Relaxed point defects in RbTe2Ac6P5 (R-3m)

Each is one defect in a periodic cell, named by the atoms that it adds and removes. Nearby atoms may have rearranged, and its site needn't be the most stable one. Unless it was free, the lattice is the bulk crystal's, which may come from another functional.

Te in place of one Rb atom (Ac42P35Rb6Te15, charge +3), loosely relaxed in r2SCAN:
98
Lattice="9.081 7.8644 0 11.3512 -3.9322 0 2.2702 6.5536 -27.0215" pbc="T T T"
Rb 6.9 6.556 -27.017
Rb 18.086 10.47 -27.015
Te 13.62 4.991 -24.881
Te 4.343 5.351 -24.826
Te 20.615 9.272 -24.806
Te 9.067 5.234 -24.515
Te 6.815 9.191 -24.514
Te 11.377 9.159 -24.515
Te 15.89 9.184 -24.508
Ac 6.815 3.937 -22.534
Ac 11.345 3.936 -22.546
Ac 15.91 3.928 -22.542
Ac 9.087 7.863 -22.527
Ac 13.624 7.875 -22.526
Ac 18.176 7.865 -22.548
Ac 11.342 11.783 -22.54
P 9.067 2.635 -20.812
P 13.622 2.622 -20.796
P 6.777 6.534 -20.781
P 11.385 6.529 -20.779
P 15.913 6.557 -20.821
P 9.083 10.521 -20.77
P 13.614 10.459 -20.814
Ac 11.358 1.316 -18.926
Ac 4.535 5.242 -18.926
Ac 9.084 5.241 -18.917
Ac 13.629 5.233 -18.931
Ac 18.162 5.242 -18.918
Ac 11.353 9.175 -18.916
Ac 15.896 9.173 -18.916
P 6.808 3.929 -17.158
P 9.081 7.861 -17.166
P 13.626 7.865 -17.154
P 18.157 7.864 -17.157
P 2.268 3.932 -17.146
P 11.353 3.933 -17.145
P 15.895 3.925 -17.147
Ac 4.54 2.617 -15.318
Ac 9.081 2.622 -15.317
Ac 13.621 2.622 -15.316
Ac 6.812 6.553 -15.314
Ac 11.353 6.554 -15.317
Ac 15.894 6.551 -15.318
Ac 20.434 6.553 -15.316
P 11.351 1.308 -13.514
P 4.541 5.242 -13.513
P 9.083 5.242 -13.513
P 13.62 5.241 -13.511
P 18.161 5.243 -13.514
P 11.35 9.177 -13.512
P 15.892 9.174 -13.512
Ac 2.268 3.932 -11.711
Ac 6.807 3.935 -11.712
Ac 11.349 3.93 -11.71
Ac 15.891 3.931 -11.713
Ac 9.079 7.862 -11.712
Ac 13.62 7.862 -11.709
Ac 18.164 7.867 -11.709
P 4.546 2.619 -9.87
P 9.075 2.62 -9.87
P 13.619 2.624 -9.859
P 6.808 6.558 -9.875
P 11.348 6.552 -9.879
P 15.894 6.557 -9.869
P 20.436 6.553 -9.88
Ac 6.808 1.311 -8.109
Ac 11.346 1.309 -8.109
Ac 4.537 5.243 -8.111
Ac 13.619 5.244 -8.11
Ac 18.167 5.246 -8.099
Ac 9.076 5.253 -8.097
Ac 11.344 9.17 -8.099
P 9.092 0.026 -6.205
P 13.617 -0.039 -6.248
P 6.788 3.93 -6.212
P 11.321 3.957 -6.247
P 15.924 3.952 -6.246
P 9.083 7.867 -6.228
P 13.635 7.854 -6.21
Ac 11.353 -1.297 -4.483
Ac 4.547 2.634 -4.5
Ac 9.08 2.635 -4.473
Ac 13.618 2.625 -4.498
Ac 11.354 6.54 -4.479
Ac 6.798 6.556 -4.483
Ac 15.883 6.556 -4.498
Te 6.797 1.306 -2.51
Te 11.334 1.317 -2.506
Te 15.887 1.29 -2.514
Te 13.645 5.252 -2.508
Te 18.366 5.127 -2.178
Te 9.084 5.441 -2.232
Te 2.045 1.183 -2.141
Te 11.36 -3.902 -0.005
Rb 9.018 0.08 -0.013
Rb 13.663 0.093 -0.003
Rb 6.787 3.862 -0.007
Rb 11.396 3.871 -0.005

Te in place of one Rb atom (Ac42P35Rb6Te15, charge -1), loosely relaxed in r2SCAN:
98
Lattice="9.081 7.8644 0 11.3512 -3.9322 0 2.2702 6.5536 -27.0215" pbc="T T T"
Te 14.369 4.011 -27.011
Rb 6.578 6.597 -26.986
Rb 9.165 10.559 -27.017
Te 9.07 5.235 -24.475
Te 11.368 9.119 -24.481
Te 4.519 5.19 -24.354
Te 13.6 5.183 -24.384
Te 6.814 9.184 -24.449
Te 15.887 9.224 -24.439
Te 20.448 9.155 -24.42
Ac 15.911 3.885 -22.454
Ac 9.083 7.84 -22.486
Ac 13.63 7.846 -22.466
Ac 18.158 7.844 -22.47
Ac 11.337 11.751 -22.465
Ac 6.814 3.923 -22.445
Ac 11.311 3.876 -22.444
P 11.353 6.524 -20.669
P 15.884 6.525 -20.657
P 9.074 2.588 -20.633
P 13.613 2.584 -20.641
P 6.817 6.538 -20.641
P 9.07 10.446 -20.642
P 13.62 10.432 -20.644
Ac 11.349 1.275 -18.863
Ac 4.534 5.209 -18.873
Ac 9.074 5.214 -18.867
Ac 13.616 5.207 -18.882
Ac 18.158 5.214 -18.868
Ac 11.343 9.142 -18.874
Ac 15.882 9.139 -18.863
P 2.267 3.899 -17.077
P 6.803 3.903 -17.078
P 11.341 3.907 -17.076
P 15.883 3.899 -17.079
P 9.074 7.831 -17.077
P 13.609 7.829 -17.075
P 18.155 7.832 -17.074
Ac 4.532 2.591 -15.299
Ac 9.072 2.593 -15.297
Ac 13.612 2.595 -15.298
Ac 6.802 6.528 -15.296
Ac 11.342 6.53 -15.294
Ac 15.881 6.527 -15.299
Ac 20.425 6.524 -15.296
P 11.339 1.285 -13.517
P 4.529 5.217 -13.517
P 9.066 5.215 -13.513
P 13.611 5.214 -13.515
P 18.149 5.219 -13.513
P 15.88 9.149 -13.513
P 11.338 9.154 -13.512
Ac 2.26 3.916 -11.724
Ac 6.797 3.912 -11.723
Ac 11.341 3.914 -11.725
Ac 15.88 3.91 -11.725
Ac 9.069 7.841 -11.726
Ac 13.607 7.843 -11.726
Ac 18.152 7.845 -11.724
P 4.52 2.601 -9.954
P 13.602 2.602 -9.95
P 15.873 6.534 -9.955
P 20.418 6.534 -9.95
P 9.067 2.602 -9.95
P 6.794 6.533 -9.947
P 11.334 6.536 -9.949
Ac 6.792 1.298 -8.153
Ac 11.338 1.295 -8.153
Ac 4.524 5.229 -8.153
Ac 9.068 5.227 -8.155
Ac 13.609 5.231 -8.151
Ac 18.146 5.234 -8.148
Ac 11.337 9.167 -8.143
P 9.055 0 -6.382
P 13.611 -0.006 -6.359
P 6.78 3.903 -6.383
P 11.332 3.909 -6.38
P 15.86 3.923 -6.394
P 9.079 7.854 -6.402
P 13.6 7.853 -6.368
Ac 11.308 -1.295 -4.572
Ac 4.533 2.615 -4.554
Ac 13.62 2.631 -4.554
Ac 11.339 6.5 -4.578
Ac 6.822 6.554 -4.602
Ac 9.045 2.616 -4.535
Ac 15.862 6.562 -4.549
Te 18.128 5.208 -2.689
Te 2.223 1.27 -2.645
Te 11.348 1.342 -2.581
Te 15.934 1.324 -2.609
Te 9.061 5.267 -2.616
Te 6.773 1.299 -2.514
Te 13.625 5.239 -2.532
Rb 9.181 -0.133 -0.05
Rb 13.802 0.342 -0.016
Rb 16.078 3.976 -0.009
Rb 11.267 4.076 0.002

Te in place of one Rb atom (Ac42P35Rb6Te15, charge +2, atomic moments summing to 0.6 μB), relaxed in r2SCAN:
98
Lattice="9.081 7.8644 0 11.3512 -3.9322 0 2.2702 6.5536 -27.0215" pbc="T T T"
Rb 6.835 6.516 -26.962
Rb 15.968 6.708 -27.018
Rb 9.098 10.475 -27.012
Rb 13.595 10.529 -27.019
Te 13.704 4.863 -24.97
Te 20.549 9.159 -24.57
Te 4.564 5.203 -24.493
Te 9.135 5.215 -24.502
Te 11.419 9.088 -24.509
Te 6.843 9.164 -24.5
Te 15.91 9.165 -24.492
Ac 6.875 3.918 -22.498
Ac 11.378 3.88 -22.518
Ac 15.973 3.891 -22.484
Ac 9.125 7.839 -22.51
Ac 13.671 7.908 -22.457
Ac 18.216 7.851 -22.53
Ac 11.378 11.746 -22.498
P 11.419 6.513 -20.757
P 15.915 6.531 -20.768
P 9.136 2.606 -20.741
P 13.659 2.608 -20.746
P 6.829 6.525 -20.722
P 13.66 10.423 -20.739
P 9.112 10.47 -20.714
Ac 11.385 1.296 -18.902
Ac 4.567 5.226 -18.894
Ac 9.117 5.224 -18.902
Ac 13.655 5.225 -18.912
Ac 18.191 5.231 -18.901
Ac 11.372 9.157 -18.89
Ac 15.935 9.16 -18.89
P 2.291 3.92 -17.124
P 6.83 3.919 -17.132
P 11.373 3.924 -17.119
P 15.915 3.916 -17.122
P 9.101 7.847 -17.133
P 18.18 7.85 -17.126
P 13.647 7.856 -17.121
Ac 4.549 2.614 -15.308
Ac 9.096 2.621 -15.309
Ac 13.633 2.617 -15.31
Ac 6.823 6.549 -15.307
Ac 15.9 6.549 -15.31
Ac 20.445 6.548 -15.303
Ac 11.364 6.551 -15.311
P 6.814 1.315 -13.512
P 11.348 1.311 -13.516
P 4.544 5.246 -13.509
P 9.082 5.244 -13.513
P 13.622 5.242 -13.51
P 18.161 5.244 -13.513
P 11.351 9.177 -13.512
Ac 2.259 3.941 -11.72
Ac 6.799 3.941 -11.717
Ac 11.342 3.941 -11.716
Ac 15.88 3.941 -11.722
Ac 9.072 7.873 -11.717
Ac 13.612 7.87 -11.717
Ac 18.154 7.872 -11.719
P 4.521 2.633 -9.908
P 9.062 2.633 -9.893
P 13.594 2.636 -9.894
P 6.793 6.57 -9.894
P 11.328 6.564 -9.907
P 15.871 6.569 -9.897
P 20.413 6.572 -9.903
Ac 6.784 1.323 -8.139
Ac 11.317 1.333 -8.121
Ac 4.507 5.267 -8.145
Ac 9.059 5.267 -8.124
Ac 13.591 5.263 -8.123
Ac 18.133 5.267 -8.128
Ac 11.318 9.192 -8.122
P 9.053 0.044 -6.282
P 13.586 -0.009 -6.278
P 6.753 3.932 -6.288
P 11.297 3.977 -6.276
P 15.857 3.956 -6.32
P 9.064 7.89 -6.279
P 13.56 7.899 -6.263
Ac 4.557 2.682 -4.59
Ac 11.267 -1.253 -4.544
Ac 9.042 2.663 -4.476
Ac 13.591 2.653 -4.513
Ac 11.3 6.544 -4.502
Ac 6.762 6.586 -4.543
Ac 15.835 6.583 -4.529
Te 6.7 1.333 -2.522
Te 11.321 1.336 -2.517
Te 15.862 1.294 -2.549
Te 18.115 5.248 -2.531
Te 13.593 5.273 -2.513
Te 9.014 5.352 -2.447
Te 1.892 1.201 -2.043
Rb 9.026 0.004 -0.066
Te 11.484 -3.725 0
Rb 15.943 3.915 -0.011

Te in place of one Ac atom (Ac41P35Rb7Te15, charge +1), relaxed in r2SCAN:
98
Lattice="9.081 7.8644 0 11.3512 -3.9322 0 2.2702 6.5536 -27.0215" pbc="T T T"
Rb 13.622 2.619 -26.995
Rb 6.814 6.503 -27.017
Rb 11.397 6.569 -27.013
Rb 15.89 6.554 -27.018
Rb 9.04 10.505 -27.014
Te 4.539 5.237 -24.48
Te 9.084 5.236 -24.484
Te 13.624 5.239 -24.479
Te 6.804 9.173 -24.485
Te 11.351 9.175 -24.482
Te 15.89 9.174 -24.493
Te 20.429 9.176 -24.483
Ac 6.809 3.927 -22.484
Ac 11.354 3.93 -22.482
Ac 15.891 3.927 -22.479
Ac 9.079 7.861 -22.485
Ac 13.623 7.862 -22.483
Ac 18.159 7.862 -22.484
Ac 11.35 11.796 -22.482
P 9.081 2.62 -20.685
P 13.62 2.62 -20.682
P 6.814 6.551 -20.683
P 11.35 6.553 -20.684
P 15.892 6.553 -20.682
P 9.082 10.483 -20.685
P 13.62 10.483 -20.683
Ac 11.347 1.307 -18.887
Ac 4.54 5.239 -18.888
Ac 9.08 5.239 -18.885
Ac 13.62 5.241 -18.886
Ac 18.161 5.24 -18.888
Ac 11.348 9.173 -18.884
Ac 15.89 9.174 -18.886
P 2.27 3.934 -17.083
P 6.81 3.932 -17.083
P 11.352 3.929 -17.083
P 15.892 3.929 -17.084
P 9.079 7.862 -17.083
P 13.621 7.861 -17.084
P 18.162 7.861 -17.083
Ac 4.537 2.617 -15.303
Ac 9.077 2.619 -15.303
Ac 13.619 2.619 -15.299
Ac 15.888 6.549 -15.302
Ac 20.43 6.548 -15.301
Ac 6.808 6.551 -15.3
Ac 11.347 6.551 -15.303
P 6.81 1.307 -13.489
P 11.348 1.308 -13.489
P 4.54 5.238 -13.489
P 9.081 5.24 -13.487
P 13.619 5.243 -13.485
P 18.159 5.241 -13.487
P 11.353 9.172 -13.486
Ac 2.266 3.931 -11.718
Ac 6.805 3.926 -11.716
Ac 11.349 3.923 -11.718
Ac 15.883 3.925 -11.719
Ac 9.074 7.86 -11.721
Ac 13.62 7.86 -11.711
Ac 18.158 7.862 -11.714
P 4.532 2.623 -9.895
P 9.083 2.623 -9.895
P 13.619 2.616 -9.896
P 6.821 6.546 -9.889
P 15.893 6.542 -9.896
P 20.422 6.543 -9.886
P 11.349 6.564 -9.888
Ac 6.805 1.303 -8.136
Ac 11.352 1.309 -8.127
Ac 4.533 5.242 -8.121
Ac 9.069 5.239 -8.135
Ac 13.617 5.23 -8.123
Ac 18.158 5.243 -8.13
Ac 11.35 9.161 -8.137
P 9.077 -0.015 -6.309
P 13.631 0.07 -6.293
P 6.824 3.929 -6.308
P 11.407 3.891 -6.303
P 15.826 3.894 -6.299
P 9.076 7.861 -6.319
P 13.607 7.871 -6.306
Te 13.616 2.597 -4.695
Ac 11.359 -1.318 -4.533
Ac 4.545 2.618 -4.532
Ac 9.086 2.618 -4.537
Ac 11.344 6.535 -4.53
Ac 15.88 6.544 -4.535
Ac 6.796 6.559 -4.532
Te 11.581 1.431 -2.73
Te 15.656 1.44 -2.723
Te 13.615 4.973 -2.729
Te 2.296 1.281 -2.524
Te 6.825 1.302 -2.512
Te 9.038 5.236 -2.523
Te 18.175 5.274 -2.526
Rb 11.351 3.929 -0.002
Rb 15.883 3.925 -0.005

Te in place of one Ac atom (Ac41P35Rb7Te15, charge -1), loosely relaxed in r2SCAN:
98
Lattice="9.081 7.8644 0 11.3512 -3.9322 0 2.2702 6.5536 -27.0215" pbc="T T T"
Rb 6.824 6.558 -27.018
Rb 11.363 6.558 -27.016
Rb 9.09 10.493 -27.015
Rb 18.173 10.491 -27.016
Te 4.548 5.265 -24.484
Te 9.087 5.254 -24.481
Te 13.619 5.259 -24.481
Te 6.812 9.19 -24.489
Te 11.367 9.203 -24.488
Te 15.898 9.196 -24.491
Te 20.438 9.196 -24.488
Ac 6.807 3.944 -22.48
Ac 11.357 3.943 -22.469
Ac 15.893 3.953 -22.476
Ac 9.09 7.892 -22.492
Ac 13.631 7.883 -22.476
Ac 18.166 7.883 -22.483
Ac 11.356 11.82 -22.471
P 9.072 2.63 -20.696
P 13.61 2.633 -20.653
P 6.808 6.56 -20.709
P 11.357 6.564 -20.693
P 15.88 6.584 -20.712
P 9.1 10.517 -20.693
P 13.603 10.515 -20.681
Ac 9.053 5.263 -18.901
Ac 18.164 5.255 -18.89
Ac 11.343 9.132 -18.888
Ac 15.868 9.183 -18.879
Ac 11.301 1.323 -18.841
Ac 13.659 5.226 -18.829
Ac 4.539 5.312 -18.835
P 16.011 3.985 -17.203
P 11.245 4.081 -17.153
P 6.795 3.941 -17.091
P 9.09 7.868 -17.095
P 13.636 7.873 -17.084
P 18.115 7.866 -17.119
P 11.364 11.676 -17.097
Te 12.618 1.924 -15.702
Ac 9.085 2.608 -15.354
Ac 4.562 2.647 -15.255
Ac 6.744 6.54 -15.305
Ac 11.375 6.545 -15.284
Ac 15.828 6.477 -15.3
Ac 9.026 10.42 -15.327
P 6.86 1.297 -13.526
P 11.338 1.263 -13.505
P 9.118 5.233 -13.522
P 18.167 5.228 -13.511
P 11.337 9.202 -13.511
P 4.698 5.152 -13.397
P 13.626 5.384 -13.4
Ac 2.353 3.945 -11.765
Ac 15.846 3.886 -11.815
Ac 11.42 3.971 -11.776
Ac 6.868 3.915 -11.71
Ac 18.124 7.817 -11.71
Ac 9.076 7.85 -11.728
Ac 13.639 7.876 -11.719
P 4.559 2.624 -9.884
P 9.151 2.595 -9.934
P 13.649 2.617 -9.929
P 15.94 6.549 -9.911
P 6.84 6.559 -9.899
P 11.361 6.552 -9.911
P 20.461 6.551 -9.95
Ac 11.378 1.292 -8.161
Ac 9.097 5.232 -8.153
Ac 13.638 5.235 -8.155
Ac 18.181 5.219 -8.151
Ac 6.826 1.305 -8.144
Ac 4.565 5.236 -8.149
Ac 11.365 9.17 -8.144
P 9.104 -0.007 -6.328
P 13.645 -0.006 -6.328
P 6.84 3.92 -6.325
P 11.38 3.925 -6.334
P 15.91 3.929 -6.333
P 9.106 7.856 -6.322
P 13.648 7.853 -6.334
Ac 11.365 -1.318 -4.545
Ac 4.555 2.611 -4.542
Ac 9.103 2.607 -4.545
Ac 13.635 2.612 -4.541
Ac 6.827 6.546 -4.543
Ac 11.368 6.543 -4.545
Ac 15.907 6.542 -4.541
Te 2.29 1.301 -2.536
Te 6.826 1.302 -2.54
Te 11.369 1.305 -2.533
Te 15.91 1.3 -2.541
Te 9.096 5.235 -2.542
Te 13.633 5.236 -2.537
Te 18.18 5.236 -2.537
Rb 0.009 0.009 0.002
Rb 13.63 0.004 0.001
Rb 11.358 3.945 0.002

Te in place of one Ac atom (Ac41P35Rb7Te15, charge -3), relaxed in r2SCAN:
98
Lattice="9.081 7.8644 0 11.3512 -3.9322 0 2.2702 6.5536 -27.0215" pbc="T T T"
Rb 2.273 6.554 -27.014
Rb 6.811 6.554 -27.014
Rb 11.354 6.555 -27.012
Rb 15.886 6.561 -27.018
Rb 9.081 10.486 -27.011
Rb 13.623 10.495 -27.009
Rb 18.172 10.484 -27.015
Te 9.086 5.225 -24.489
Te 13.625 5.229 -24.49
Te 4.549 5.251 -24.476
Te 6.797 9.174 -24.495
Te 11.367 9.176 -24.49
Te 15.906 9.174 -24.497
Te 20.456 9.16 -24.489
Ac 6.808 3.924 -22.452
Ac 11.361 3.909 -22.468
Ac 9.08 7.861 -22.496
Ac 13.65 7.851 -22.471
Ac 18.183 7.863 -22.46
Ac 15.896 3.94 -22.448
Ac 11.377 11.781 -22.444
P 11.351 6.497 -20.759
P 9.105 10.48 -20.767
P 9.085 2.602 -20.706
P 13.631 2.607 -20.674
P 6.791 6.565 -20.728
P 15.892 6.571 -20.712
P 13.66 10.458 -20.73
Ac 11.365 8.988 -18.969
Ac 9.036 5.243 -18.886
Ac 18.224 5.273 -18.89
Ac 15.891 9.167 -18.856
Ac 11.384 1.356 -18.823
Ac 13.65 5.16 -18.767
Ac 4.502 5.278 -18.789
P 11.345 11.331 -17.424
P 11.181 4.105 -17.179
P 16.1 4.111 -17.197
P 6.758 3.938 -17.089
P 13.653 7.83 -17.102
P 9.075 7.863 -17.098
P 18.218 7.93 -17.102
Te 13.666 1.527 -16.048
Ac 9.151 2.635 -15.285
Ac 4.537 2.662 -15.294
Ac 11.36 6.522 -15.306
Ac 15.866 6.516 -15.299
Ac 6.75 6.585 -15.305
Ac 20.459 6.612 -15.301
P 6.79 1.333 -13.513
P 18.169 5.243 -13.5
P 9.104 5.272 -13.493
P 11.335 9.246 -13.515
P 13.628 5.396 -13.413
P 11.146 1.291 -13.303
P 4.718 5.224 -13.305
Ac 13.608 0.096 -11.822
Ac 11.392 3.925 -11.8
Ac 15.842 3.923 -11.794
Ac 6.848 3.912 -11.721
Ac 18.106 7.847 -11.716
Ac 9.07 7.877 -11.741
Ac 13.6 7.894 -11.731
P 4.532 2.645 -9.873
P 13.617 2.646 -9.895
P 6.831 6.588 -9.877
P 11.331 6.585 -9.886
P 15.862 6.571 -9.852
P 20.428 6.558 -9.89
P 9.082 2.638 -9.834
Ac 11.343 1.316 -8.166
Ac 9.077 5.25 -8.162
Ac 18.144 5.247 -8.158
Ac 4.536 5.26 -8.175
Ac 13.599 5.254 -8.156
Ac 11.336 9.201 -8.167
Ac 6.793 1.33 -8.139
P 9.082 0.011 -6.303
P 13.62 0.022 -6.307
P 11.352 3.947 -6.3
P 15.881 3.944 -6.307
P 6.801 3.955 -6.297
P 9.08 7.882 -6.292
P 13.609 7.875 -6.299
Ac 4.532 2.633 -4.55
Ac 9.071 2.631 -4.554
Ac 6.804 6.567 -4.551
Ac 11.342 -1.299 -4.548
Ac 13.612 2.632 -4.546
Ac 11.339 6.568 -4.545
Ac 15.882 6.566 -4.549
Te 2.268 1.324 -2.526
Te 6.805 1.322 -2.529
Te 11.343 1.327 -2.527
Te 15.887 1.32 -2.529
Te 9.074 5.249 -2.528
Te 13.618 5.252 -2.526
Te 18.156 5.251 -2.53

Te in place of one Ac atom (Ac41P35Rb7Te15, charge -2, atomic moments summing to 0.5 μB), relaxed in r2SCAN:
98
Lattice="9.081 7.8644 0 11.3512 -3.9322 0 2.2702 6.5536 -27.0215" pbc="T T T"
Rb 9.08 10.488 -27.016
Rb 13.621 10.493 -27.018
Te 4.535 5.246 -24.462
Te 9.082 5.232 -24.474
Te 13.612 5.234 -24.476
Te 6.797 9.175 -24.48
Te 11.36 9.177 -24.474
Te 15.898 9.169 -24.486
Te 20.444 9.164 -24.47
Ac 6.807 3.92 -22.465
Ac 11.351 3.914 -22.464
Ac 15.885 3.942 -22.459
Ac 9.076 7.866 -22.489
Ac 13.639 7.854 -22.467
Ac 18.171 7.862 -22.452
Ac 11.357 11.784 -22.443
P 9.078 2.606 -20.691
P 13.617 2.608 -20.66
P 11.347 6.524 -20.732
P 6.782 6.566 -20.72
P 15.877 6.562 -20.689
P 9.083 10.48 -20.721
P 13.636 10.471 -20.701
Ac 9.03 5.249 -18.898
Ac 18.197 5.267 -18.884
Ac 11.352 9.029 -18.943
Ac 15.882 9.162 -18.86
Ac 11.369 1.367 -18.811
Ac 13.61 5.179 -18.787
Ac 4.543 5.279 -18.848
P 11.346 11.443 -17.345
P 16.035 4.012 -17.195
P 11.162 4.112 -17.182
P 6.757 3.935 -17.093
P 13.644 7.845 -17.091
P 9.066 7.881 -17.095
P 18.194 7.903 -17.096
Te 13.63 1.643 -15.959
Ac 9.134 2.639 -15.303
Ac 4.542 2.669 -15.272
Ac 6.761 6.548 -15.289
Ac 11.36 6.522 -15.306
Ac 15.846 6.516 -15.283
Ac 20.412 6.555 -15.276
P 6.808 1.321 -13.525
P 18.163 5.233 -13.509
P 9.11 5.263 -13.499
P 11.338 9.232 -13.521
P 11.208 1.254 -13.397
P 13.632 5.387 -13.425
P 4.732 5.22 -13.306
Ac 13.639 0.066 -11.804
Ac 11.407 3.934 -11.8
Ac 15.852 3.92 -11.782
Ac 6.86 3.902 -11.711
Ac 9.076 7.868 -11.723
Ac 13.61 7.889 -11.723
Ac 18.126 7.85 -11.718
P 4.541 2.642 -9.885
P 9.113 2.63 -9.875
P 13.623 2.638 -9.916
P 6.839 6.581 -9.888
P 11.343 6.572 -9.906
P 15.889 6.572 -9.882
P 20.44 6.567 -9.912
Ac 11.357 1.316 -8.157
Ac 9.087 5.249 -8.159
Ac 18.156 5.244 -8.16
Ac 4.545 5.261 -8.166
Ac 13.613 5.251 -8.157
Ac 11.344 9.195 -8.166
Ac 6.804 1.326 -8.14
P 9.088 0.011 -6.32
P 13.628 0.018 -6.324
P 6.813 3.949 -6.319
P 11.362 3.948 -6.317
P 15.89 3.948 -6.323
P 9.088 7.883 -6.31
P 13.619 7.875 -6.321
Ac 4.538 2.634 -4.551
Ac 9.079 2.631 -4.553
Ac 6.811 6.566 -4.554
Ac 11.348 -1.297 -4.549
Ac 13.619 2.632 -4.548
Ac 11.346 6.566 -4.548
Ac 15.889 6.567 -4.549
Te 2.271 1.321 -2.537
Te 6.808 1.323 -2.537
Te 11.35 1.326 -2.534
Te 15.894 1.322 -2.538
Te 9.079 5.252 -2.537
Te 13.624 5.254 -2.535
Te 18.163 5.251 -2.54
Rb 0 0.001 0.001
Rb 4.54 0.001 0.002
Rb 9.082 0.005 0.002
Rb 13.617 0.006 -0.002
Rb 15.898 3.93 0.001

Rb in place of one P atom (Ac42P34Rb8Te14, charge +4), relaxed in r2SCAN:
98
Lattice="9.081 7.8644 0 11.3512 -3.9322 0 2.2702 6.5536 -27.0215" pbc="T T T"
Te 8.704 5.409 -24.638
Te 11.4 8.772 -24.64
Te 7.128 9.412 -24.637
Te 15.893 9.179 -24.41
Te 13.636 5.061 -24.323
Te 4.374 5.318 -24.327
Te 20.585 9.284 -24.324
Ac 10.876 4.214 -22.812
Ac 5.013 8.131 -22.808
Ac 11.346 11.247 -22.808
Ac 6.671 3.933 -22.433
Ac 13.694 7.746 -22.435
Ac 9.083 7.863 -22.393
Ac 18.233 7.987 -22.443
Rb 13.621 2.616 -21.246
P 9.142 2.671 -20.71
P 11.366 6.483 -20.719
P 15.899 6.472 -20.703
P 6.737 6.576 -20.72
P 9.128 10.535 -20.728
P 13.546 10.514 -20.71
Ac 9.145 5.244 -18.831
Ac 18.133 5.189 -18.828
Ac 11.324 9.227 -18.832
Ac 15.893 9.174 -18.843
Ac 4.752 5.114 -18.667
Ac 13.63 5.486 -18.673
Ac 20.221 9.058 -18.668
P 11.392 3.906 -17.194
P 15.845 3.902 -17.193
P 2.263 3.981 -17.194
P 6.856 3.89 -17.095
P 18.104 7.845 -17.099
P 9.079 7.865 -17.125
P 13.629 7.921 -17.097
Ac 13.626 2.621 -15.26
Ac 4.547 2.631 -15.18
Ac 9.092 2.617 -15.181
Ac 15.889 6.549 -15.179
Ac 20.437 6.536 -15.203
Ac 6.832 6.562 -15.206
Ac 11.338 6.563 -15.204
P 11.353 1.306 -13.547
P 4.54 5.248 -13.547
P 9.082 5.243 -13.545
P 13.616 5.239 -13.55
P 18.161 5.239 -13.547
P 11.35 9.175 -13.547
P 15.889 9.173 -13.541
Ac 2.273 3.938 -11.66
Ac 6.813 3.937 -11.653
Ac 11.364 3.933 -11.658
Ac 15.893 3.929 -11.658
Ac 13.624 7.86 -11.652
Ac 18.173 7.865 -11.654
Ac 9.087 7.867 -11.641
P 4.537 2.622 -9.956
P 9.081 2.622 -9.957
P 13.621 2.619 -9.957
P 6.81 6.551 -9.956
P 11.351 6.553 -9.954
P 15.891 6.552 -9.956
P 20.43 6.554 -9.954
Ac 6.815 1.313 -8.109
Ac 11.358 1.317 -8.104
Ac 4.54 5.245 -8.104
Ac 9.09 5.244 -8.105
Ac 13.627 5.239 -8.106
Ac 18.163 5.239 -8.107
Ac 11.353 9.181 -8.106
P 9.075 0.001 -6.362
P 13.616 0.002 -6.353
P 6.808 3.927 -6.36
P 11.353 3.932 -6.351
P 15.888 3.928 -6.351
P 9.079 7.865 -6.36
P 13.625 7.866 -6.361
Ac 11.328 -1.301 -4.547
Ac 4.537 2.626 -4.537
Ac 9.086 2.621 -4.538
Ac 13.622 2.621 -4.515
Ac 6.817 6.53 -4.547
Ac 15.89 6.55 -4.536
Ac 11.371 6.57 -4.548
Te 2.222 1.346 -2.582
Te 6.808 1.309 -2.569
Te 18.15 5.188 -2.581
Te 9.137 5.261 -2.579
Te 11.337 1.311 -2.544
Te 15.897 1.299 -2.543
Te 13.626 5.251 -2.543
Rb 9.055 -0.167 -0.178
Rb 4.403 0.105 -0.178
Rb 6.965 3.991 -0.176
Rb 13.583 0.027 -0.054
Rb 11.392 3.95 -0.053
Rb 15.885 3.89 -0.054
Rb 9.077 7.864 -0.1
